Relaxed structures from a DFT study of Hf(NEt2)4 adsorbed on bare Cu(111)

They can include metastable forms and reference structures, such as a clean host or a free molecule. Learned potentials proposed many of the starting structures, and made any amorphous part.

A slab (C16Cu108H40HfN4), relaxed in r2SCAN+rVV10 with the first 54 atoms held:
169
Lattice="13.0813 0 0 -6.5407 11.3288 0 0 0 30" pbc="T T F"
Cu 2.907 0 5
Cu 7.267 0 5
Cu 11.628 0 5
Cu 0.727 1.259 5
Cu 5.087 1.259 5
Cu 9.448 1.259 5
Cu -1.454 2.518 5
Cu 2.907 2.518 5
Cu 7.267 2.518 5
Cu 0.727 3.776 5
Cu 5.087 3.776 5
Cu 9.448 3.776 5
Cu -1.454 5.035 5
Cu 2.907 5.035 5
Cu 7.267 5.035 5
Cu -3.634 6.294 5
Cu 0.727 6.294 5
Cu 5.087 6.294 5
Cu -1.454 7.553 5
Cu 2.907 7.553 5
Cu 7.267 7.553 5
Cu -3.634 8.811 5
Cu 0.727 8.811 5
Cu 5.087 8.811 5
Cu -5.814 10.07 5
Cu -1.454 10.07 5
Cu 2.907 10.07 5
Cu 1.454 0 7.056
Cu 5.814 0 7.056
Cu 10.174 0 7.056
Cu -0.727 1.259 7.056
Cu 3.634 1.259 7.056
Cu 7.994 1.259 7.056
Cu 1.454 2.518 7.056
Cu 5.814 2.518 7.056
Cu 10.174 2.518 7.056
Cu -0.727 3.776 7.056
Cu 3.634 3.776 7.056
Cu 7.994 3.776 7.056
Cu -2.907 5.035 7.056
Cu 1.454 5.035 7.056
Cu 5.814 5.035 7.056
Cu -0.727 6.294 7.056
Cu 3.634 6.294 7.056
Cu 7.994 6.294 7.056
Cu -2.907 7.553 7.056
Cu 1.454 7.553 7.056
Cu 5.814 7.553 7.056
Cu -5.087 8.811 7.056
Cu -0.727 8.811 7.056
Cu 3.634 8.811 7.056
Cu -2.907 10.07 7.056
Cu 1.454 10.07 7.056
Cu 5.814 10.07 7.056
Cu 2.17 1.244 9.1
Cu 6.533 1.244 9.1
Cu 10.893 1.246 9.1
Cu -0.007 2.504 9.098
Cu 4.351 2.502 9.098
Cu 8.712 2.501 9.098
Cu 2.174 3.763 9.104
Cu 6.535 3.759 9.094
Cu 10.896 3.763 9.099
Cu -0.005 5.023 9.096
Cu 4.351 5.02 9.099
Cu 8.716 5.024 9.106
Cu -2.189 6.282 9.104
Cu 2.174 6.281 9.101
Cu 6.538 6.282 9.101
Cu -0.005 7.54 9.098
Cu 4.352 7.542 9.097
Cu 8.712 7.54 9.107
Cu -2.187 8.798 9.098
Cu 2.17 8.803 9.096
Cu 6.533 8.799 9.103
Cu -4.371 10.058 9.098
Cu -0.01 10.057 9.1
Cu 4.351 10.06 9.099
Cu -2.19 11.313 9.099
Cu 2.172 11.316 9.1
Cu 6.53 11.317 9.099
Cu 0.714 1.24 11.142
Cu 5.075 1.234 11.132
Cu 9.437 1.235 11.142
Cu 2.896 2.493 11.134
Cu 7.259 2.493 11.142
Cu 11.62 2.494 11.138
Cu 5.083 3.747 11.129
Cu 9.439 3.745 11.126
Cu 0.713 3.756 11.138
Cu -1.457 5.013 11.13
Cu 2.893 5.017 11.141
Cu 7.247 5.003 11.132
Cu 0.713 6.276 11.14
Cu 5.077 6.281 11.115
Cu 9.437 6.279 11.144
Cu -1.46 7.539 11.137
Cu 2.89 7.545 11.125
Cu 7.249 7.54 11.15
Cu -3.641 8.804 11.133
Cu 0.714 8.794 11.143
Cu 5.069 8.8 11.137
Cu -1.465 10.051 11.142
Cu 2.893 10.054 11.144
Cu 7.256 10.059 11.139
Cu -3.646 11.309 11.142
Cu 0.715 11.306 11.139
Cu 5.075 11.311 11.143
H 9.239 6.189 13.136
H 3.391 5.076 13.246
H 6.992 7.343 13.277
H 4.531 6.322 13.702
H 5.851 0.402 13.809
H 3.805 2.293 13.814
H 9.259 3.774 13.84
H 6.329 2.757 13.886
H 7.859 1.901 13.963
H 2.313 3.227 13.952
H -2.241 4.552 14.01
C 3.823 5.602 14.138
H 2.263 7.088 14.123
C 9.184 5.901 14.23
H -4.235 8.641 14.223
C 9.816 4.537 14.393
C 7.188 7.247 14.381
C 6.941 2.116 14.546
C 3.077 2.694 14.526
N 7.817 5.972 14.655
H -3.28 6.663 14.725
H 7.314 9.375 14.675
C 6.191 0.805 14.769
C 2.693 6.363 14.82
H 6.184 7.257 14.841
C 7.944 8.495 14.821
H 2.585 1.853 15.021
N 4.553 4.682 14.967
H 1.888 5.696 15.136
H 6.828 0.05 15.231
H 5.315 0.956 15.405
H 9.845 4.235 15.443
C 3.754 3.603 15.546
Hf 6.493 4.745 15.647
H 3.065 6.898 15.698
N 7.271 2.863 15.755
H -4.853 8.435 15.874
H 9.053 1.819 16.053
H 4.418 2.994 16.176
H 2.989 4.006 16.227
C 8.167 2.136 16.632
H 7.697 1.21 16.989
H 8.332 6.264 17.416
H 9.127 3.864 17.526
N 6.384 5.564 17.505
H 4.38 5.059 17.712
H 6.767 8.254 17.735
C 8.608 2.952 17.831
C 7.505 6.253 18.134
C 5.167 5.528 18.309
H 7.75 3.249 18.436
H 9.29 2.371 18.455
H 4.81 6.547 18.515
C 7.203 7.688 18.561
H 8.121 8.188 18.875
H 7.874 5.693 19.006
H 5.607 3.736 19.445
H 6.506 7.725 19.399
C 5.304 4.769 19.626
H 4.35 4.758 20.158
H 6.043 5.228 20.284

A slab (C16Cu108H40HfN4), relaxed in r2SCAN+rVV10 with the first 54 atoms held:
169
Lattice="13.0813 0 0 -6.5407 11.3288 0 0 0 30" pbc="T T F"
Cu 2.907 0 5
Cu 7.267 0 5
Cu 11.628 0 5
Cu 0.727 1.259 5
Cu 5.087 1.259 5
Cu 9.448 1.259 5
Cu -1.454 2.518 5
Cu 2.907 2.518 5
Cu 7.267 2.518 5
Cu 0.727 3.776 5
Cu 5.087 3.776 5
Cu 9.448 3.776 5
Cu -1.454 5.035 5
Cu 2.907 5.035 5
Cu 7.267 5.035 5
Cu -3.634 6.294 5
Cu 0.727 6.294 5
Cu 5.087 6.294 5
Cu -1.454 7.553 5
Cu 2.907 7.553 5
Cu 7.267 7.553 5
Cu -3.634 8.811 5
Cu 0.727 8.811 5
Cu 5.087 8.811 5
Cu -5.814 10.07 5
Cu -1.454 10.07 5
Cu 2.907 10.07 5
Cu 1.454 0 7.056
Cu 5.814 0 7.056
Cu 10.174 0 7.056
Cu -0.727 1.259 7.056
Cu 3.634 1.259 7.056
Cu 7.994 1.259 7.056
Cu 1.454 2.518 7.056
Cu 5.814 2.518 7.056
Cu 10.174 2.518 7.056
Cu -0.727 3.776 7.056
Cu 3.634 3.776 7.056
Cu 7.994 3.776 7.056
Cu -2.907 5.035 7.056
Cu 1.454 5.035 7.056
Cu 5.814 5.035 7.056
Cu -0.727 6.294 7.056
Cu 3.634 6.294 7.056
Cu 7.994 6.294 7.056
Cu -2.907 7.553 7.056
Cu 1.454 7.553 7.056
Cu 5.814 7.553 7.056
Cu -5.087 8.811 7.056
Cu -0.727 8.811 7.056
Cu 3.634 8.811 7.056
Cu -2.907 10.07 7.056
Cu 1.454 10.07 7.056
Cu 5.814 10.07 7.056
Cu 2.172 1.247 9.1
Cu 6.531 1.244 9.099
Cu 10.894 1.246 9.1
Cu -0.006 2.505 9.1
Cu 4.351 2.502 9.098
Cu 8.713 2.503 9.1
Cu 2.174 3.763 9.1
Cu 6.533 3.763 9.104
Cu 10.894 3.761 9.094
Cu -0.005 5.021 9.099
Cu 4.354 5.022 9.097
Cu 8.709 5.02 9.101
Cu -2.183 6.284 9.102
Cu 2.178 6.282 9.097
Cu 6.534 6.28 9.101
Cu -0.006 7.541 9.1
Cu 4.355 7.543 9.096
Cu 8.716 7.541 9.101
Cu -2.189 8.799 9.105
Cu 2.178 8.8 9.096
Cu 6.532 8.804 9.096
Cu -4.368 10.057 9.105
Cu -0.008 10.058 9.096
Cu 4.353 10.06 9.1
Cu -2.191 11.318 9.097
Cu 2.172 11.315 9.1
Cu 6.533 11.318 9.101
Cu 0.717 1.24 11.143
Cu 5.075 1.242 11.142
Cu 9.439 1.237 11.137
Cu 2.895 2.497 11.145
Cu 7.258 2.491 11.134
Cu 11.621 2.496 11.138
Cu 0.718 3.753 11.14
Cu 5.067 3.753 11.13
Cu 9.441 3.755 11.134
Cu -1.463 5.009 11.129
Cu 2.897 5.013 11.141
Cu 7.251 5.015 11.146
Cu 0.728 6.269 11.126
Cu 5.064 6.28 11.128
Cu 9.442 6.269 11.125
Cu -1.458 7.541 11.139
Cu 2.897 7.537 11.138
Cu 7.253 7.546 11.12
Cu 0.728 8.803 11.124
Cu 5.075 8.795 11.14
Cu -1.461 10.066 11.13
Cu 2.899 10.054 11.144
Cu 7.253 10.056 11.143
Cu -3.644 11.313 11.143
Cu 0.718 11.31 11.143
Cu 5.077 11.31 11.142
Cu -3.65 8.794 11.153
H -1.242 7.739 13.086
H 7.005 4.996 13.193
H -3.688 8.256 13.413
H 8.12 2.505 13.845
H 7.548 6.555 13.788
H 10.606 1.306 13.875
H 6.403 2.908 13.922
H 5.129 6.427 13.922
H 0.857 6.796 13.913
H -1.073 3.374 14.003
H 10.285 3.695 13.953
H -0.383 5.534 13.954
C 7.111 5.61 14.133
C -1.13 7.55 14.2
H -2.288 10.085 14.258
C -0.075 6.485 14.395
C 7.274 2.638 14.526
C -3.421 8.244 14.502
C 11.08 3.284 14.6
H -0.761 8.515 14.576
C 5.707 5.868 14.665
N -2.413 7.227 14.745
C 10.797 1.803 14.832
H -3.94 10.31 14.813
H 5.17 4.939 14.866
C -3.061 9.669 14.908
H 7.06 1.674 14.993
N 8.024 4.979 15.043
H -4.349 7.953 15.023
H 11.648 1.3 15.295
H 9.923 1.663 15.472
H 0.129 6.319 15.455
C 7.58 3.696 15.581
H 5.748 6.454 15.586
N -1.908 4.099 15.807
Hf -3.245 5.639 15.753
H -2.708 9.707 15.941
H 0.125 3.704 16.049
H 8.374 3.317 16.242
H 6.697 3.826 16.225
C -0.798 3.714 16.655
H -0.925 2.686 17.022
H -0.444 5.668 17.526
H -1.988 7.665 17.524
N -3.589 6.355 17.624
C -0.616 4.636 17.845
H 7.792 5.184 17.843
H -4.116 9.026 17.815
C -2.765 7.386 18.244
H 0.242 4.322 18.441
C 8.371 5.899 18.437
H -1.502 4.633 18.48
H 7.681 6.729 18.649
C -3.531 8.641 18.653
H -2.837 9.419 18.976
H -2.231 6.99 19.122
H -4.216 8.448 19.481
H 9.424 4.377 19.565
C 8.774 5.234 19.75
H 7.889 4.883 20.285
H 9.304 5.925 20.408

A slab (C16Cu108H40HfN4), relaxed in r2SCAN+rVV10 with the first 54 atoms held:
169
Lattice="13.0813 0 0 -6.5407 11.3288 0 0 0 30" pbc="T T F"
Cu 2.907 0 5
Cu 7.267 0 5
Cu 11.628 0 5
Cu 0.727 1.259 5
Cu 5.087 1.259 5
Cu 9.448 1.259 5
Cu -1.454 2.518 5
Cu 2.907 2.518 5
Cu 7.267 2.518 5
Cu 0.727 3.776 5
Cu 5.087 3.776 5
Cu 9.448 3.776 5
Cu -1.454 5.035 5
Cu 2.907 5.035 5
Cu 7.267 5.035 5
Cu -3.634 6.294 5
Cu 0.727 6.294 5
Cu 5.087 6.294 5
Cu -1.454 7.553 5
Cu 2.907 7.553 5
Cu 7.267 7.553 5
Cu -3.634 8.811 5
Cu 0.727 8.811 5
Cu 5.087 8.811 5
Cu -5.814 10.07 5
Cu -1.454 10.07 5
Cu 2.907 10.07 5
Cu 1.454 0 7.056
Cu 5.814 0 7.056
Cu 10.174 0 7.056
Cu -0.727 1.259 7.056
Cu 3.634 1.259 7.056
Cu 7.994 1.259 7.056
Cu 1.454 2.518 7.056
Cu 5.814 2.518 7.056
Cu 10.174 2.518 7.056
Cu -0.727 3.776 7.056
Cu 3.634 3.776 7.056
Cu 7.994 3.776 7.056
Cu -2.907 5.035 7.056
Cu 1.454 5.035 7.056
Cu 5.814 5.035 7.056
Cu -0.727 6.294 7.056
Cu 3.634 6.294 7.056
Cu 7.994 6.294 7.056
Cu -2.907 7.553 7.056
Cu 1.454 7.553 7.056
Cu 5.814 7.553 7.056
Cu -5.087 8.811 7.056
Cu -0.727 8.811 7.056
Cu 3.634 8.811 7.056
Cu -2.907 10.07 7.056
Cu 1.454 10.07 7.056
Cu 5.814 10.07 7.056
Cu 2.175 1.248 9.097
Cu 6.532 1.244 9.1
Cu 10.893 1.247 9.103
Cu -0.009 2.504 9.101
Cu 4.355 2.505 9.101
Cu 8.71 2.503 9.098
Cu 2.175 3.763 9.096
Cu 6.532 3.761 9.097
Cu 10.894 3.76 9.103
Cu -0.008 5.021 9.095
Cu 4.355 5.021 9.1
Cu 8.713 5.025 9.102
Cu -2.19 6.285 9.11
Cu 2.175 6.28 9.097
Cu 6.534 6.281 9.098
Cu -0.011 7.54 9.104
Cu 4.354 7.539 9.1
Cu 8.713 7.54 9.102
Cu -2.187 8.797 9.106
Cu 2.173 8.797 9.097
Cu 6.531 8.801 9.097
Cu -4.37 10.062 9.096
Cu -0.008 10.057 9.098
Cu 4.351 10.054 9.097
Cu -2.188 11.318 9.099
Cu 2.171 11.314 9.098
Cu 6.532 11.317 9.097
Cu 0.725 1.233 11.13
Cu 5.076 1.243 11.144
Cu 9.429 1.235 11.132
Cu 2.897 2.498 11.142
Cu 7.251 2.499 11.137
Cu 11.621 2.491 11.148
Cu 0.725 3.759 11.129
Cu 5.075 3.756 11.145
Cu 9.434 3.755 11.129
Cu -1.46 5.008 11.13
Cu 2.901 5.012 11.136
Cu 7.246 5.012 11.133
Cu 0.717 6.271 11.124
Cu 5.074 6.274 11.141
Cu 9.428 6.28 11.146
Cu 2.895 7.533 11.134
Cu 7.242 7.538 11.131
Cu -3.653 8.807 11.125
Cu 0.72 8.798 11.135
Cu 5.072 8.791 11.144
Cu 2.895 10.049 11.138
Cu -1.461 10.063 11.135
Cu 7.253 10.051 11.141
Cu -3.643 11.314 11.141
Cu 0.713 11.31 11.141
Cu 5.076 11.3 11.128
Cu -1.462 7.54 11.157
H 9.302 6.497 13.138
H 11.68 2.17 13.247
H -1.55 7.516 13.193
H 2.502 6.772 13.596
H 8.935 2.124 13.789
H 0.438 5.523 13.842
H 10.019 0.733 13.859
H -0.19 3.225 13.945
H 0.619 0.943 13.975
H -3.205 9.105 14.115
C -0.911 2.442 14.222
H 9.004 4.263 14.191
H 7.506 5.2 14.232
C 9.296 6.397 14.266
C -1.68 7.555 14.319
H 1.777 4.539 14.388
H -1.57 9.702 14.36
C 9.387 1.391 14.464
C 8.525 5.144 14.623
C 2.092 6.656 14.605
H 8.746 7.287 14.6
C -0.143 1.221 14.711
C 1.184 5.433 14.652
N -2.432 6.4 14.742
H -0.665 7.487 14.72
C -2.273 8.918 14.653
H 12.285 0.357 14.85
H 8.584 0.777 14.879
H 1.551 7.571 14.858
N 11.204 2.995 15.138
H 2.939 6.559 15.287
C 10.173 2.067 15.583
H 0.353 1.438 15.661
H 8.461 5.011 15.708
H -2.466 9.004 15.726
Hf -1.526 4.897 15.849
N 0.474 5.256 15.915
H 10.611 1.278 16.217
H 9.48 2.62 16.225
H 3.09 4.278 16.306
H 1.905 3.183 17.018
C 2.373 4.166 17.121
C 1.32 5.27 17.1
H 1.817 6.244 17.205
H -3.626 6.597 17.177
N -2.282 5.1 17.73
H -0.348 3.154 17.849
H 0.674 5.174 17.977
H 11.178 2.346 18.057
H 2.931 4.186 18.059
C -3.154 6.216 18.087
H -1.636 7.753 18.137
C -1.192 3.02 18.534
H 9.115 5.851 18.735
C -2.434 7.371 18.778
C -1.85 4.342 18.895
H -3.128 8.188 18.987
H -0.804 2.533 19.43
H 10.361 4.142 19.539
H -1.151 4.931 19.509
H -1.988 7.063 19.725

A slab (C16Cu108H40HfN4), relaxed in r2SCAN+rVV10 with the first 54 atoms held:
169
Lattice="13.0813 0 0 -6.5407 11.3288 0 0 0 30" pbc="T T F"
Cu 2.907 0 5
Cu 7.267 0 5
Cu 11.628 0 5
Cu 0.727 1.259 5
Cu 5.087 1.259 5
Cu 9.448 1.259 5
Cu -1.454 2.518 5
Cu 2.907 2.518 5
Cu 7.267 2.518 5
Cu 0.727 3.776 5
Cu 5.087 3.776 5
Cu 9.448 3.776 5
Cu -1.454 5.035 5
Cu 2.907 5.035 5
Cu 7.267 5.035 5
Cu -3.634 6.294 5
Cu 0.727 6.294 5
Cu 5.087 6.294 5
Cu -1.454 7.553 5
Cu 2.907 7.553 5
Cu 7.267 7.553 5
Cu -3.634 8.811 5
Cu 0.727 8.811 5
Cu 5.087 8.811 5
Cu -5.814 10.07 5
Cu -1.454 10.07 5
Cu 2.907 10.07 5
Cu 1.454 0 7.056
Cu 5.814 0 7.056
Cu 10.174 0 7.056
Cu -0.727 1.259 7.056
Cu 3.634 1.259 7.056
Cu 7.994 1.259 7.056
Cu 1.454 2.518 7.056
Cu 5.814 2.518 7.056
Cu 10.174 2.518 7.056
Cu -0.727 3.776 7.056
Cu 3.634 3.776 7.056
Cu 7.994 3.776 7.056
Cu -2.907 5.035 7.056
Cu 1.454 5.035 7.056
Cu 5.814 5.035 7.056
Cu -0.727 6.294 7.056
Cu 3.634 6.294 7.056
Cu 7.994 6.294 7.056
Cu -2.907 7.553 7.056
Cu 1.454 7.553 7.056
Cu 5.814 7.553 7.056
Cu -5.087 8.811 7.056
Cu -0.727 8.811 7.056
Cu 3.634 8.811 7.056
Cu -2.907 10.07 7.056
Cu 1.454 10.07 7.056
Cu 5.814 10.07 7.056
Cu 2.172 1.247 9.098
Cu 6.53 1.244 9.099
Cu 10.893 1.249 9.098
Cu -0.008 2.506 9.1
Cu 4.351 2.502 9.1
Cu 8.711 2.505 9.095
Cu 2.171 3.759 9.099
Cu 6.531 3.761 9.097
Cu 10.895 3.764 9.098
Cu -0.005 5.022 9.099
Cu 4.352 5.021 9.101
Cu 8.715 5.025 9.104
Cu -2.189 6.281 9.106
Cu 2.174 6.279 9.099
Cu 6.532 6.28 9.096
Cu -0.005 7.539 9.097
Cu 4.352 7.539 9.098
Cu 8.718 7.539 9.11
Cu -2.189 8.798 9.107
Cu 2.173 8.798 9.099
Cu 6.536 8.8 9.095
Cu -4.365 10.056 9.103
Cu -0.007 10.056 9.098
Cu 4.352 10.06 9.097
Cu -2.187 11.315 9.099
Cu 2.169 11.319 9.097
Cu 6.533 11.32 9.096
Cu 0.717 1.242 11.141
Cu 5.075 1.24 11.144
Cu 9.437 1.238 11.133
Cu 2.896 2.498 11.145
Cu 7.255 2.495 11.13
Cu 11.618 2.498 11.143
Cu 0.718 3.754 11.145
Cu 5.071 3.753 11.141
Cu 9.44 3.751 11.129
Cu -1.454 5.008 11.135
Cu 2.892 5.008 11.134
Cu 7.249 5.015 11.128
Cu 0.719 6.272 11.141
Cu 5.073 6.269 11.134
Cu -1.451 7.536 11.132
Cu 2.892 7.532 11.133
Cu 7.242 7.532 11.129
Cu 0.717 8.793 11.143
Cu 5.079 8.799 11.121
Cu -1.458 10.057 11.139
Cu 2.889 10.054 11.128
Cu 7.251 10.059 11.126
Cu -3.642 11.319 11.135
Cu 0.715 11.31 11.141
Cu 5.077 11.318 11.133
Cu 9.441 6.269 11.155
Cu -3.643 8.797 11.153
H -3.606 6.335 13.167
H -3.939 8.75 13.177
H 4.103 7.371 13.297
H 7.716 2.566 13.529
H 4.876 10.056 13.7
H 7.002 4.872 13.8
H 3.242 9.407 13.835
H 4.856 5.96 14.002
H -1.665 7.521 14.121
H 6.973 9.555 14.092
H 2.447 5.765 14.176
H -4.851 10.789 14.24
H -1.497 5.784 14.336
C -3.547 6.431 14.296
C 4.296 6.866 14.274
C -4.115 8.764 14.295
H 5.741 3.804 14.369
C 4.063 9.853 14.404
C 7.724 2.991 14.54
C 6.755 4.164 14.614
C -2.081 6.656 14.642
C -5.171 9.807 14.594
H 9.21 5.459 14.678
N 8.603 7.443 14.726
H -3.145 9.075 14.71
H 8.749 3.296 14.765
H 3.708 10.81 14.796
C 2.954 6.449 14.863
H 2.294 7.306 15.017
N 5.132 7.692 15.119
H 7.443 2.191 15.227
C 4.526 8.947 15.541
H -1.954 6.801 15.719
H -5.361 9.884 15.67
H 3.093 5.943 15.822
Hf 6.91 6.914 15.811
N 6.78 4.889 15.88
H 3.664 8.76 16.2
H 5.259 9.485 16.152
H 5.221 2.57 16.293
H 4.448 3.98 17.015
C 5.294 3.294 17.105
H 7.447 3.342 17.149
C 6.616 4.056 17.064
H -4.021 8.537 17.149
N 7.282 7.59 17.697
H 4.95 6.145 17.84
H 6.693 4.701 17.943
H 5.197 2.749 18.047
H 4.513 7.846 18.007
H -3.381 6.321 18.099
C -4.505 8.167 18.056
C 5.007 7.013 18.505
C -3.558 7.186 18.744
H -4.665 9.041 18.707
C 6.442 7.36 18.863
H -2.597 7.661 18.953
H 4.441 6.765 19.405
H 6.856 6.557 19.492
H 6.444 8.264 19.493
H 9.117 6.825 19.689

The free adsorbate (C16H40HfN4), relaxed in r2SCAN+rVV10:
61
C16H40HfN4
Hf 0.12 -0.034 -0.157
C 0.52 2.955 2.748
C 0.94 1.533 2.384
N -0.091 0.748 1.724
C -1.311 0.568 2.498
C -1.121 -0.222 3.791
H 0.121 3.477 1.876
H -0.246 2.964 3.526
H 1.376 3.52 3.125
H 1.804 1.578 1.711
H 1.304 1.029 3.293
H -1.778 1.536 2.732
H -2.037 0.042 1.87
H -0.68 -1.199 3.58
H -0.467 0.3 4.491
H -2.081 -0.377 4.289
C -3.242 -2.044 -1.547
C -2.65 -1.097 -0.507
N -1.719 -0.111 -1.038
C -2.259 0.764 -2.064
C -3.403 1.654 -1.584
H -3.831 -2.823 -1.059
H -2.454 -2.524 -2.13
H -3.901 -1.517 -2.238
H -3.474 -0.616 0.044
H -2.111 -1.697 0.242
H -2.594 0.186 -2.937
H -1.442 1.396 -2.426
H -3.092 2.239 -0.715
H -4.278 1.068 -1.298
H -3.712 2.343 -2.373
C 1.76 3.615 -0.686
C 0.798 2.554 -1.213
N 1.331 1.196 -1.24
C 2.506 1.067 -2.08
C 2.85 -0.378 -2.39
H 2.141 3.343 0.299
H 2.612 3.74 -1.356
H 1.257 4.581 -0.606
H 0.464 2.85 -2.222
H -0.109 2.562 -0.584
H 3.378 1.55 -1.615
H 2.332 1.608 -3.026
H 2.026 -0.869 -2.913
H 3.738 -0.43 -3.024
H 3.045 -0.942 -1.476
C 2.493 -1.545 1.747
C 1.862 -2.543 0.793
N 0.898 -1.929 -0.101
C 0.527 -2.812 -1.201
C -0.226 -4.074 -0.785
H 2.974 -0.731 1.196
H 3.251 -2.028 2.365
H 1.74 -1.108 2.404
H 2.655 -3.018 0.189
H 1.408 -3.355 1.381
H 1.432 -3.107 -1.758
H -0.094 -2.247 -1.907
H -0.533 -4.643 -1.665
H -1.12 -3.821 -0.212
H 0.396 -4.726 -0.17

A slab (C16Cu108H40HfN4), relaxed in rev-vdW-DF2 with the first 54 atoms held:
169
Lattice="13.2553 0 0 -6.6277 11.4794 0 0 0 30.399" pbc="T T F"
Cu 2.946 0 5.066
Cu 7.364 0 5.066
Cu 11.783 0 5.066
Cu 0.737 1.276 5.066
Cu 5.155 1.276 5.066
Cu 9.574 1.276 5.066
Cu -1.473 2.551 5.066
Cu 2.946 2.551 5.066
Cu 7.364 2.551 5.066
Cu 0.737 3.826 5.066
Cu 5.155 3.826 5.066
Cu 9.574 3.826 5.066
Cu -1.473 5.102 5.066
Cu 2.946 5.102 5.066
Cu 7.364 5.102 5.066
Cu -3.682 6.378 5.066
Cu 0.737 6.378 5.066
Cu 5.155 6.378 5.066
Cu -1.473 7.654 5.066
Cu 2.946 7.654 5.066
Cu 7.364 7.654 5.066
Cu -3.682 8.928 5.066
Cu 0.737 8.928 5.066
Cu 5.155 8.928 5.066
Cu -5.891 10.204 5.066
Cu -1.473 10.204 5.066
Cu 2.946 10.204 5.066
Cu 1.473 0 7.15
Cu 5.891 0 7.15
Cu 10.309 0 7.15
Cu -0.737 1.276 7.15
Cu 3.682 1.276 7.15
Cu 8.1 1.276 7.15
Cu 1.473 2.551 7.15
Cu 5.891 2.551 7.15
Cu 10.309 2.551 7.15
Cu -0.737 3.826 7.15
Cu 3.682 3.826 7.15
Cu 8.1 3.826 7.15
Cu -2.946 5.102 7.15
Cu 1.473 5.102 7.15
Cu 5.891 5.102 7.15
Cu -0.737 6.378 7.15
Cu 3.682 6.378 7.15
Cu 8.1 6.378 7.15
Cu -2.946 7.654 7.15
Cu 1.473 7.654 7.15
Cu 5.891 7.654 7.15
Cu -5.155 8.928 7.15
Cu -0.737 8.928 7.15
Cu 3.682 8.928 7.15
Cu -2.946 10.204 7.15
Cu 1.473 10.204 7.15
Cu 5.891 10.204 7.15
Cu 2.197 1.255 9.218
Cu 6.618 1.256 9.218
Cu 11.036 1.258 9.22
Cu -0.009 2.533 9.219
Cu 4.407 2.531 9.215
Cu 8.827 2.53 9.215
Cu 2.199 3.809 9.219
Cu 6.619 3.806 9.211
Cu 11.038 3.808 9.217
Cu -0.006 5.085 9.216
Cu 4.408 5.083 9.215
Cu 8.83 5.087 9.223
Cu -2.22 6.361 9.222
Cu 2.201 6.361 9.22
Cu 6.622 6.361 9.22
Cu -0.006 7.636 9.217
Cu 4.408 7.638 9.217
Cu 8.826 7.635 9.224
Cu -2.218 8.911 9.217
Cu 2.198 8.914 9.218
Cu 6.618 8.911 9.223
Cu -4.431 10.187 9.217
Cu -0.011 10.185 9.22
Cu 4.407 10.189 9.219
Cu -2.221 11.459 9.219
Cu 2.199 11.462 9.221
Cu 6.615 11.464 9.219
Cu 0.72 1.249 11.293
Cu 5.14 1.245 11.283
Cu 9.558 1.246 11.294
Cu 2.928 2.52 11.278
Cu 7.35 2.522 11.285
Cu 11.769 2.521 11.29
Cu 0.722 3.799 11.292
Cu 5.146 3.791 11.274
Cu 9.56 3.79 11.274
Cu -1.479 5.072 11.277
Cu 2.929 5.073 11.285
Cu 7.343 5.063 11.281
Cu 0.723 6.351 11.292
Cu 5.14 6.356 11.267
Cu 9.559 6.355 11.291
Cu -1.48 7.631 11.284
Cu 2.928 7.631 11.283
Cu 7.344 7.63 11.298
Cu -3.693 8.914 11.28
Cu 0.722 8.902 11.294
Cu 5.134 8.907 11.289
Cu -1.487 10.178 11.294
Cu 2.929 10.179 11.294
Cu 7.348 10.183 11.288
Cu -3.698 11.453 11.292
Cu 0.72 11.451 11.289
Cu 5.139 11.454 11.294
H 9.484 6.326 13.321
H 7.213 7.404 13.527
H 3.738 4.944 13.577
H 4.909 6.202 13.935
H 6.684 0.358 14.078
H 4.415 2.143 14.077
H 6.947 2.767 14.151
H 2.854 2.989 14.185
H 9.767 3.979 14.216
H -1.978 4.921 14.242
H 8.549 2.028 14.272
C 4.219 5.492 14.429
C 9.504 6.127 14.444
H -4.277 8.877 14.428
H 2.637 6.973 14.465
C 7.425 7.351 14.637
C 10.271 4.84 14.682
C 7.597 2.175 14.832
C 3.646 2.504 14.778
H -3.175 6.984 14.845
N 8.152 6.127 14.934
H 7.386 9.498 14.89
C 8.091 8.667 15.043
C 6.947 0.806 15.051
H 6.423 7.298 15.116
N 4.997 4.585 15.248
C 3.136 6.283 15.165
H 3.194 1.63 15.274
H 7.629 0.109 15.559
H 6.028 0.891 15.649
H 2.362 5.624 15.587
C 4.249 3.457 15.812
H 10.382 4.632 15.757
Hf 6.929 4.79 15.943
N 7.844 2.957 16.047
H 3.574 6.872 15.986
H -4.863 8.651 16.101
H 9.697 2.031 16.368
H 4.94 2.883 16.461
H 3.441 3.815 16.483
C 8.785 2.304 16.945
H 8.371 1.346 17.319
H 8.642 6.451 17.723
H 9.646 4.105 17.821
N 6.744 5.599 17.811
H 4.776 4.931 18.007
H 6.929 8.338 17.951
C 9.178 3.16 18.138
C 7.8 6.397 18.435
C 5.531 5.45 18.618
H 9.901 2.622 18.769
H 8.302 3.412 18.751
H 5.091 6.441 18.847
C 7.381 7.821 18.812
H 8.258 8.399 19.141
H 8.201 5.891 19.336
H 6.652 7.832 19.635
H 6.102 3.661 19.722
C 5.726 4.675 19.924
H 4.769 4.587 20.459
H 6.438 5.174 20.598
